Relaxed structures from a DFT study of interstitial H near the interface of HfO2/SiO2 on Si0.75Ge0.25(001) strained to Si

They can include metastable forms and reference structures, such as a clean host or a free molecule. Learned potentials proposed many of the starting structures, and made any amorphous part.

A periodic cell (Ge44H9Hf66O260Si200, net moment 1 μB), relaxed in HSE06:
579
Lattice="10.8885 10.8885 0 -10.8885 10.8885 0 1.0626 -0.3853 38.1647" pbc="T T T"
O -2.54 8.122 0.134
O -8.036 13.639 0.099
O 2.866 13.599 0.074
O -2.564 19.012 0.149
Si -1.378 9.258 0.195
Si -6.834 14.735 0.235
Si 4.05 14.714 0.218
Si -1.404 20.148 0.212
Si 1.603 1.737 0.338
Si 2.014 7.052 0.297
Si -6.808 9.378 0.282
Si 4.078 9.383 0.295
Si 1.599 12.613 0.332
Si 2.008 17.936 0.296
Si -3.658 6.98 0.4
Si -3.676 17.865 0.413
Si -1.745 3.554 0.504
Si -3.379 12.682 0.5
Si 7.503 12.675 0.504
Si -1.744 14.454 0.502
Si 0.265 8.127 1.51
Ge -8.052 10.933 1.546
Si 0.256 19.02 1.509
Si 3.072 5.492 1.646
Ge -5.279 8.176 1.624
Ge 5.597 8.178 1.645
Si -2.33 10.934 1.611
Ge 2.828 10.931 1.559
Si 8.518 10.926 1.648
Si -5.203 13.654 1.626
Si 5.681 13.65 1.621
Si 3.073 16.353 1.613
Ge -2.575 5.379 1.742
Ge -2.579 16.27 1.749
Ge 0.072 2.747 1.775
Ge 0.076 13.645 1.767
Ge -3.815 9.604 2.93
Si -6.587 12.246 2.939
Si 4.298 12.252 2.942
Ge 1.562 4.203 3.009
Si -1.058 6.772 2.957
Si -9.361 9.519 2.973
Si 1.521 9.515 2.983
Ge 7.019 9.611 2.985
Ge 1.56 15.1 3.004
Si -1.07 17.672 2.964
Si -3.967 4.081 3.137
Si -6.532 6.753 3.059
Si 4.336 6.799 3.114
Si -3.975 14.979 3.146
Si -1.112 1.28 3.182
Si -1.112 12.179 3.173
Si -7.973 8.123 4.294
Ge -2.465 8.146 4.34
Si -5.208 10.921 4.314
Si -2.537 2.708 4.429
Si 0.203 5.498 4.447
Si 2.914 8.195 4.378
Si 5.611 10.929 4.386
Ge -7.942 13.613 4.366
Si -2.544 13.597 4.429
Ge 2.935 13.617 4.358
Si 0.199 16.393 4.445
Ge -2.48 19.04 4.353
Si -5.231 5.461 4.513
Si -10.621 10.832 4.484
Si 0.261 10.842 4.476
Si -5.239 16.361 4.524
Si -6.376 9.306 5.513
Si 1.531 1.424 5.808
Si -1.171 4.104 5.785
Si 4.255 4.109 5.791
Si -3.82 6.805 5.814
Si 7.04 6.831 5.83
Si 1.565 6.853 5.758
Si -1.144 9.515 5.771
Si 4.282 9.548 5.775
Si 9.738 9.521 5.778
Si -3.916 12.249 5.756
Si 1.587 12.256 5.807
Si 6.975 12.259 5.755
Si -1.162 14.984 5.784
Si 4.261 14.989 5.78
Si 1.573 17.742 5.752
H -7.27 10.243 6.499
Ge -2.531 10.889 7.133
Ge 8.351 10.894 7.141
Ge -5.285 13.607 7.147
Ge 5.612 13.61 7.149
Si 0.177 2.762 7.174
Si -2.477 5.467 7.178
Ge 2.899 5.484 7.169
Si -5.185 8.146 7.16
Ge 0.181 8.151 7.176
Si 5.654 8.198 7.172
Si 2.962 10.932 7.173
Si 0.205 13.623 7.161
Si -2.486 16.362 7.181
Ge 2.904 16.363 7.157
Ge 0.184 19.044 7.169
Si -8.196 11.208 7.469
Si -1.167 1.378 8.531
Ge -3.901 4.131 8.548
Si -6.582 6.824 8.531
Si 4.312 6.823 8.546
Ge 1.562 9.575 8.55
Si -1.158 12.262 8.522
Si 1.534 14.998 8.548
Si 1.529 4.12 8.559
Si -1.174 6.809 8.601
Si -3.895 9.549 8.553
Si 7.001 9.542 8.566
Ge -9.403 9.568 8.631
Si 4.288 12.264 8.588
Ge -3.903 15.014 8.55
Si -1.168 17.696 8.6
Si -6.599 12.35 8.675
Si -5.274 5.483 9.945
Si -2.544 8.197 9.939
Si 8.353 8.194 9.949
Si -5.21 10.924 9.943
Si 0.137 10.9 9.913
Si 5.683 10.923 9.94
Si 2.938 13.688 9.9
Si 2.929 2.856 9.959
Si 0.196 5.463 9.959
Si 5.617 5.48 9.957
Ge -7.925 8.182 9.96
Ge 2.958 8.18 9.96
Si 10.975 10.911 9.968
Ge -2.537 13.591 9.952
Ge 8.345 13.595 9.959
Si 0.201 16.343 9.952
Si 1.537 1.413 11.138
Si 1.542 12.293 11.129
Si -1.195 4.122 11.287
Si -3.919 6.844 11.278
Si 1.551 6.821 11.338
Si 6.974 6.843 11.285
Si -6.524 9.569 11.294
Si -1.21 9.558 11.349
Si 4.367 9.566 11.291
Si -1.195 15.01 11.283
Si 1.551 17.706 11.33
Si 4.292 4.161 11.4
Si 9.648 9.558 11.391
Si -3.9 12.242 11.403
Si 6.986 12.24 11.407
Si 4.292 15.014 11.355
Ge -7.947 11.005 12.508
Ge 2.945 11.001 12.506
Ge 0.16 13.554 12.545
Ge 0.158 2.671 12.558
Ge -2.573 5.488 12.685
Si 2.962 5.571 12.738
Si 0.189 8.195 12.681
Ge -2.569 16.374 12.689
Si 2.963 16.434 12.707
Si 0.189 19.079 12.684
Ge -5.212 8.198 12.753
Ge 5.677 8.203 12.76
Si -2.565 10.874 12.804
Si 8.303 10.876 12.832
Si -5.243 13.636 12.77
Si 5.642 13.634 12.763
Ge 1.55 4.091 13.896
Si -9.26 9.603 13.873
Si 1.629 9.604 13.874
Ge 1.55 14.974 13.884
Si -1.166 6.861 14.07
Si -6.617 12.231 14.073
Si -1.132 12.215 14.064
Si 4.269 12.233 14.071
Si 9.754 12.216 14.073
Si -1.164 17.747 14.075
Si -6.665 6.924 14.187
Si 4.225 6.941 14.207
Si -3.917 15.005 14.157
Si 6.969 15.005 14.151
Ge -3.865 9.531 14.352
Ge 7.01 9.534 14.374
Si 2.624 2.509 15.235
Si 0.002 5.224 15.23
Si 2.621 13.398 15.232
Si 0.006 16.108 15.226
Si 0.535 0.184 15.3
Si -2.199 2.981 15.317
Si -7.645 8.781 15.345
Si 0.534 11.075 15.298
Si -2.195 13.867 15.315
Si -5.058 5.766 15.449
Si 3.24 8.793 15.357
Si -5.848 10.431 15.39
Si 5.03 10.442 15.405
Si 5.833 5.769 15.456
Si -2.649 7.836 15.631
Si 8.24 7.837 15.637
O 1.549 1.387 15.736
O 1.546 12.278 15.736
O -1.101 4.118 15.789
O -1.091 14.997 15.787
O 7.059 6.75 15.901
O -3.837 6.755 15.89
H 0.756 5.839 16.341
H 0.769 16.715 16.336
O 3.054 3.298 16.584
O 3.05 14.19 16.58
O 0.29 10.255 16.702
O -2.737 13.097 16.651
O 8.145 13.103 16.653
O 0.297 21.14 16.703
O 2.459 8.66 16.824
H -5.609 10.854 16.799
H 5.267 10.879 16.81
O 2.468 19.545 16.817
O 5.118 5.398 16.872
O 5.12 16.285 16.868
O -1.999 8.072 17.125
O -1.993 18.964 17.128
Si 1.262 9.374 17.677
Si 1.272 20.258 17.674
Si 2.579 3.385 18.124
Si 2.579 14.276 18.121
O -4.432 14.425 18.069
O 6.457 14.428 18.078
O 1.059 3.986 18.233
O -0.855 5.919 18.175
Si -3.039 13.606 18.155
Si 7.849 13.608 18.159
O 1.058 14.874 18.232
O -0.852 16.807 18.171
Si 5.305 4.647 18.279
Si 5.304 15.539 18.279
Si -1.108 7.506 18.365
O 0.318 8.264 18.376
Si -1.101 18.394 18.364
O 0.328 19.147 18.374
O -1.674 3.478 18.636
O -1.676 14.368 18.635
O 3.814 4.223 18.789
Si -0.395 4.492 18.808
O -8.928 10.27 18.827
O 1.95 10.275 18.83
O -8.228 12.801 18.753
O 2.662 12.802 18.75
O 3.813 15.115 18.785
Si -0.396 15.38 18.806
O -3.421 12.381 19.112
O 7.468 12.381 19.112
O -4.956 5.577 19.45
O 5.937 5.57 19.45
Si -8.837 11.645 19.68
Si 2.05 11.65 19.68
O -1.883 7.75 19.795
O -1.875 18.638 19.795
O 0.546 1.255 20.048
O 0.546 12.154 20.05
O -4.232 10.074 20.131
O 6.655 10.073 20.13
O -0.181 4.714 20.381
Si -3.366 11.433 20.405
Si 7.522 11.432 20.405
O -0.183 15.603 20.379
O -1.775 11.139 20.611
O 9.112 11.136 20.613
Si -4.519 5.188 20.963
O -7.975 11.463 21.027
O 2.913 11.466 21.026
Si -4.518 16.074 20.964
Si -0.512 1.022 21.218
O -3.08 4.532 21.243
Si -0.512 11.914 21.218
O -3.079 15.419 21.247
Si -1.704 7.984 21.391
Si -1.701 18.872 21.391
Hf -4.901 8.794 21.454
Hf 5.988 8.793 21.453
O -5.625 15.051 21.595
O 5.263 15.052 21.593
O -4.524 6.658 21.667
O 6.365 6.657 21.666
O 3.234 5.76 21.831
O -0.543 8.941 21.781
O -3.833 12.098 21.791
O 7.054 12.098 21.791
O 3.234 16.649 21.831
O -0.542 19.83 21.783
Hf -1.191 4.456 21.989
O -6.743 8.227 22.045
O 4.145 8.227 22.044
Hf -1.19 15.346 21.989
O -0.869 2.406 22.059
O -0.869 13.296 22.062
O -1.585 6.569 22.232
O -3.05 8.556 22.205
O 7.839 8.555 22.203
O -1.584 17.458 22.233
O 2.841 3.147 22.332
O 1.549 7.708 22.31
O 2.841 14.037 22.332
O 1.549 18.596 22.312
Si 3.874 4.37 22.354
Si 3.874 15.259 22.354
O 0.145 0.275 22.497
Si 3.007 7.189 22.533
O 0.145 11.164 22.496
Si 3.007 18.078 22.534
O -5.484 10.255 22.735
O 5.405 10.255 22.735
Hf -7.763 11.922 22.936
Hf 3.125 11.923 22.935
O 0.376 4.801 23.31
Hf 0.691 9.235 23.292
O 0.377 15.691 23.31
Hf 0.691 20.123 23.295
O -8.301 9.958 23.445
O 2.587 9.958 23.444
Hf -3.324 6.631 23.489
Hf -3.324 17.519 23.488
Hf -4.32 11.733 23.682
Hf 6.569 11.733 23.681
O -6.008 12.822 23.734
O 4.88 12.822 23.733
O 1.575 1.817 23.88
O 1.575 12.706 23.88
O 3.829 4.601 24.009
O -4.43 5.004 23.986
O 3.829 15.489 24.008
O -4.429 15.892 23.986
Hf -0.462 1.54 24.112
O -2.046 4.86 24.107
Hf -0.462 12.429 24.111
O -2.045 15.749 24.107
O 3.338 7.21 24.205
O -5.019 7.603 24.212
O 5.869 7.602 24.211
O -2.493 12.867 24.163
O 8.395 12.868 24.162
O 3.338 18.098 24.206
Hf 1.833 3.827 24.335
Hf -6.453 9.19 24.286
Hf 4.435 9.19 24.285
Hf 1.833 14.716 24.335
O 0.564 7.824 24.821
O 0.564 18.713 24.822
Hf -0.474 6.029 24.888
O -2.171 7.434 24.944
O -0.257 10.608 24.894
O 10.632 10.608 24.895
Hf -0.474 16.917 24.889
O -2.171 18.323 24.944
O 6.212 10.15 25.05
O -4.676 10.15 25.051
Hf 5.031 5.912 25.151
O -7.184 11.215 25.229
O 3.704 11.215 25.227
Hf -3.4 14.491 25.176
Hf 7.488 14.491 25.175
Hf 5.031 16.801 25.152
O 0.107 3.06 25.419
O 0.106 13.949 25.418
O 1.365 5.48 25.614
O 1.366 16.368 25.615
O -4.324 12.56 25.686
O 6.564 12.56 25.685
Hf -6.361 13.07 25.867
Hf 4.527 13.071 25.866
O 2.704 3.002 26.049
O 2.704 13.89 26.049
O -5.314 14.89 26.092
O 5.574 14.89 26.092
Hf 2.147 7.311 26.168
O -7.188 8.768 26.186
O 3.7 8.769 26.185
Hf 2.147 18.199 26.17
O -4.198 6.259 26.489
O 6.69 6.259 26.489
O 3.744 6.02 26.668
O -2.287 9.759 26.68
O 8.602 9.759 26.68
O 3.744 16.908 26.669
O -1.111 5.988 26.765
O -1.11 16.877 26.765
Hf -2.596 7.572 26.943
Hf 8.293 7.572 26.943
Hf -0.368 10.421 26.947
Hf 10.521 10.419 26.949
Hf -4.07 10.635 26.912
Hf 6.819 10.635 26.911
O 1.451 0.765 27.017
O 1.273 9.113 27.031
O 1.451 11.654 27.016
O 1.274 20.001 27.033
O -2.911 3.744 27.07
Hf -7.875 10.463 27.072
Hf 3.012 10.463 27.071
O -2.911 14.633 27.07
O -0.965 1.447 27.201
O -0.966 12.337 27.2
Hf 0.93 2.702 27.317
Hf 0.93 13.592 27.317
O -6.202 11.778 27.508
O 4.685 11.779 27.506
O -4.39 8.814 27.719
O 6.499 8.814 27.719
Hf -4.385 4.909 28.058
Hf -4.385 15.797 28.057
O 1.935 6.892 28.225
O -0.922 7.923 28.18
O 1.934 17.78 28.226
O -0.921 18.812 28.181
O -3.633 12.018 28.34
O 7.255 12.017 28.338
O -0.509 3.903 28.359
O -0.509 14.793 28.359
O 2.236 3.775 28.477
Hf -2.022 13.377 28.538
Hf 8.866 13.376 28.538
O 2.235 14.663 28.477
O -5.986 14.558 28.629
O 4.902 14.559 28.629
Hf 3.37 5.46 28.65
O -2.871 6.163 28.706
Hf 3.371 16.348 28.651
O -2.871 17.052 28.706
Hf -0.939 5.846 28.904
Hf -0.939 16.736 28.905
O -5.678 6.387 29.005
O 5.21 6.387 29.004
O -8.123 9.706 29.033
O 2.765 9.706 29.032
O -0.274 10.318 29.026
O 10.616 10.317 29.028
Hf 0.824 8.499 29.132
Hf 0.825 19.388 29.135
Hf -5.298 12.759 29.36
Hf 5.589 12.759 29.358
O 0.918 1.856 29.517
Hf -5.124 8.324 29.549
Hf 5.765 8.323 29.549
O 0.914 12.746 29.517
O -3.596 14.343 29.568
O 7.292 14.341 29.567
O -5.489 10.472 29.806
O 5.399 10.472 29.805
O -7.162 12.384 30.056
O 3.725 12.385 30.055
O 0.172 6.921 30.267
O 0.17 17.813 30.27
Hf 2.354 2.958 30.358
O -1.628 12.746 30.426
O 9.262 12.745 30.425
Hf 2.351 13.846 30.358
O 2.89 5.092 30.533
O -3.512 8.208 30.532
O 7.376 8.205 30.533
O 2.887 15.982 30.533
Hf -7.283 10.354 30.681
Hf 3.605 10.354 30.68
Hf -0.002 11.36 30.739
Hf 10.89 11.361 30.74
O -1.349 4.631 30.913
O -1.349 15.521 30.913
O 0.895 9.342 31.039
O 0.898 20.232 31.042
O -6.479 8.47 31.054
O 4.41 8.47 31.054
O -5.036 13.368 31.403
O 5.852 13.363 31.4
Hf -2.963 14.113 31.558
Hf 7.925 14.111 31.557
O 1.945 0.829 31.76
O 1.063 3.667 31.82
O 1.94 11.717 31.756
O 1.061 14.559 31.822
Si -0.306 4.474 32.126
Si -3.175 8.395 32.097
Si 7.713 8.394 32.098
Si -0.307 15.367 32.126
O 3.51 3.372 32.217
O -3.818 4.905 32.241
O 3.509 14.261 32.215
O -3.814 15.796 32.245
Hf 0.272 7.844 32.293
Hf 0.271 18.738 32.3
O 2.398 7.195 32.415
O -1.717 7.83 32.353
O -1.011 10.972 32.434
O 9.879 10.971 32.434
O 2.397 18.087 32.418
O -1.718 18.719 32.355
O -3.422 9.937 32.484
O 7.467 9.937 32.482
Hf 2.516 5.169 32.614
Hf 2.515 16.06 32.614
Si -6.06 13.472 32.671
Si 4.825 13.467 32.665
O 0.353 5.791 32.771
O -3.075 12.58 32.794
O 7.814 12.578 32.793
O 0.352 16.684 32.771
O -4.381 7.574 32.91
O 6.508 7.575 32.913
O -7.674 9.825 32.858
O 3.208 9.822 32.856
O -6.639 11.993 33.038
O 4.244 11.989 33.029
O 4.734 5.938 33.098
Hf -6.832 7.937 33.12
Hf 4.055 7.936 33.118
Si -2.477 11.121 33.086
Si 8.413 11.12 33.085
Si -8.145 11.346 33.148
Si 2.736 11.343 33.145
O 4.734 16.826 33.102
O -1.113 3.562 33.233
Si -4.507 5.926 33.247
O -1.115 14.457 33.235
Si 6.38 5.926 33.25
O -5.462 14.184 34.009
O 5.427 14.174 34.004
O 0.306 8.694 34.084
O 0.295 19.588 34.093
O 1.921 0.766 34.465
O 1.913 11.653 34.459
O 2.451 5.179 34.575
O 2.441 16.074 34.574
O -3.696 5.829 34.658
O -2.621 10.939 34.709
O 8.272 10.934 34.707
O -3.702 16.719 34.664
Si -0.903 3.408 34.892
Si -0.905 14.302 34.893
O 3.424 7.59 34.974
O 3.419 18.483 34.975
O 0.622 2.861 35.237
O 0.62 13.752 35.237
O -1.255 4.885 35.429
O -1.617 7.441 35.397
O -2.092 13.369 35.426
O 8.798 13.365 35.426
O -1.261 15.777 35.434
O -1.626 18.332 35.409
O 3.487 2.511 35.494
Si -0.12 8.11 35.515
O 3.484 13.392 35.485
Si 5.11 13.646 35.528
Si -5.778 13.658 35.536
Si -0.132 19.007 35.526
Si 1.957 1.934 35.596
Si -2.394 6.04 35.616
Si 2.45 6.427 35.595
Si 1.952 12.82 35.593
Si -2.402 16.93 35.625
Si 2.442 17.322 35.595
Si -3.082 12.11 35.717
Si 7.809 12.104 35.718
O -4.692 12.434 35.659
O 6.197 12.424 35.655
O 0.943 6.95 35.869
O 0.937 17.851 35.877
O -0.051 9.18 36.764
O -5.444 14.644 36.794
O 5.445 14.634 36.781
O -0.073 20.073 36.781
O 1.862 12.12 37.049
O 1.871 1.237 37.054
O 2.851 5.859 37.068
O -3.007 5.973 37.115
O 2.843 16.749 37.064
O -3.018 16.862 37.124
H -5.108 9.57 37.234
O 8.116 11.647 37.225
O -2.778 11.654 37.226
H -0.191 3.604 37.349
H 5.792 9.58 37.257
H -0.194 14.515 37.349
O -6.859 7.894 37.985
O 4.037 7.896 37.981
